Relaxed structures: TiAl(101) on AlF3(01−12) (rhombohedral trifluoride structure)

The metal film is strained to fit the substrate, and the learned potential PET-MAD placed it. DFT then relaxed the substrate's upper half and the film's two nearest planes, with the rest of the film rigid.

The substrate's slab alone (18 Al and 54 F atoms), relaxed in r2SCAN+rVV10:
72
Lattice="0 5.0022 0 -14.4046 0 0 0 0 30.2429" pbc="T T F"
F -11.52 2.199 5.5
F -6.719 2.199 5.5
F -1.917 2.199 5.5
F -13.115 0.629 6.813
F -8.313 0.629 6.813
F -3.512 0.629 6.813
F -13.511 3.173 6.856
F -8.71 3.173 6.856
F -3.908 3.173 6.856
Al -12.036 2.1 7.082
Al -7.235 2.1 7.082
Al -2.433 2.1 7.082
Al -14.403 4.584 7.382
Al -9.601 4.584 7.382
Al -4.8 4.584 7.382
F -10.636 0.99 7.54
F -5.834 0.99 7.54
F -1.033 0.99 7.54
F -11.048 3.596 7.564
F -6.246 3.596 7.564
F -1.445 3.596 7.564
F -12.464 2.004 8.924
F -7.662 2.004 8.924
F -2.861 2.004 8.924
F -13.858 4.514 9.027
F -9.056 4.514 9.027
F -4.255 4.514 9.027
F -11.046 0.427 10.357
F -6.245 0.427 10.357
F -1.443 0.427 10.357
F -10.561 2.929 10.357
F -5.759 2.929 10.357
F -0.957 2.929 10.357
Al -12.004 1.911 10.707
Al -7.202 1.911 10.707
Al -2.401 1.911 10.707
Al -9.603 4.412 10.707
Al -4.801 4.412 10.707
Al 0 4.412 10.707
F -13.439 0.895 11.068
F -8.637 0.895 11.068
F -3.836 0.895 11.068
F -12.961 3.383 11.068
F -8.159 3.383 11.068
F -3.357 3.383 11.068
F -11.446 1.808 12.387
F -6.645 1.808 12.387
F -1.843 1.808 12.387
F -10.06 4.319 12.489
F -5.258 4.319 12.489
F -0.457 4.319 12.489
F -13.441 2.727 13.85
F -8.639 2.727 13.85
F -3.837 2.727 13.85
F -13.03 0.33 13.872
F -8.228 0.33 13.872
F -3.426 0.33 13.872
Al -11.994 1.738 14.03
Al -7.192 1.738 14.03
Al -2.391 1.738 14.03
Al -9.628 4.222 14.332
Al -4.826 4.222 14.332
Al -0.025 4.222 14.332
F -10.708 0.689 14.602
F -5.907 0.689 14.602
F -1.105 0.689 14.602
F -11.102 3.148 14.559
F -6.301 3.148 14.559
F -1.499 3.148 14.559
F -13.913 4.124 15.913
F -9.111 4.124 15.913
F -4.31 4.124 15.913

The strained film alone (20 Al and 20 Ti atoms), relaxed in r2SCAN+rVV10:
40
Lattice="0 5.0022 0 -14.4046 0 0 0 0 30.2429" pbc="T T F"
Al -14.13 1.697 18.205
Al -11.249 1.697 18.205
Al -8.368 1.697 18.205
Al -5.487 1.697 18.205
Al -2.606 1.697 18.205
Ti -12.689 4.182 18.317
Ti -9.808 4.182 18.317
Ti -6.928 4.182 18.317
Ti -4.047 4.182 18.317
Ti -1.166 4.182 18.317
Ti -12.689 0.75 20.536
Ti -9.808 0.75 20.536
Ti -6.927 0.75 20.536
Ti -4.046 0.75 20.536
Ti -1.165 0.75 20.536
Al -14.129 3.251 20.52
Al -11.248 3.251 20.52
Al -8.367 3.251 20.52
Al -5.486 3.251 20.52
Al -2.605 3.251 20.52
Ti -12.688 2.341 22.807
Ti -9.807 2.341 22.807
Ti -6.926 2.341 22.807
Ti -4.045 2.341 22.807
Ti -1.164 2.341 22.807
Al -14.129 4.842 22.807
Al -11.248 4.842 22.807
Al -8.367 4.842 22.807
Al -5.486 4.842 22.807
Al -2.605 4.842 22.807
Al -14.129 1.459 25.115
Al -11.248 1.459 25.115
Al -8.367 1.459 25.115
Al -5.486 1.459 25.115
Al -2.605 1.459 25.115
Ti -12.688 3.96 25.115
Ti -9.807 3.96 25.115
Ti -6.926 3.96 25.115
Ti -4.045 3.96 25.115
Ti -1.164 3.96 25.115
